Relaxed structures: Pca21 ZrO2(100) on Cmc21 Si2N2O(110)

1 cell of ZrO2(100) on 1 of Si2N2O(110), with [010] along [001]; the film is strained by +2.6% and −4.2% in the plane and +1.3% along its normal. The learned potential PET-MAD placed the film on the substrate, for up to three pairs of terminations. DFT then relaxed up to 6 Å on each side of the interface, with the rest of the substrate held and the rest of the film rigid, and the same atoms of each slab alone.

The strained slab of Pca21 ZrO2(100) alone (28 O and 14 Zr atoms), relaxed in r2SCAN+rVV10:
42
Lattice="4.8488 0 0 0 5.2174 0 0 0 32" pbc="T T F"
O 2.5 3.572 6.912
O 0.042 0.78 7.115
Zr 3.623 2.22 7.835
Zr 1.295 4.757 8.056
O 0.247 3.143 8.729
O 2.571 0.924 8.994
O 2.58 3.517 9.535
O 0.281 0.435 9.898
Zr 1.322 2.183 10.475
Zr 3.596 4.768 10.822
O 4.564 2.945 11.381
O 2.278 0.896 11.821
O 2.264 3.496 12.139
O 4.544 0.282 12.627
Zr 3.582 2.185 13.147
Zr 1.357 4.793 13.511
O 0.4 2.885 14.03
O 2.682 0.893 14.568
O 2.683 3.501 14.76
O 0.4 0.277 15.3
Zr 1.357 2.185 15.817
Zr 3.583 4.794 16.182
O 4.542 2.889 16.701
O 2.261 0.894 17.238
O 2.259 3.504 17.43
O 4.544 0.282 17.968
Zr 3.582 2.185 18.487
Zr 1.357 4.793 18.852
O 0.4 2.885 19.37
O 2.67 0.886 19.856
O 2.663 3.5 20.175
O 0.375 0.336 20.617
Zr 1.345 2.156 21.177
Zr 3.617 4.786 21.522
O 4.663 3.045 22.108
O 2.362 0.903 22.462
O 2.366 3.52 22.999
O 4.69 0.526 23.27
Zr 3.648 2.142 23.94
Zr 1.318 4.817 24.157
O 0.051 3.384 24.897
O 2.446 0.947 25.091
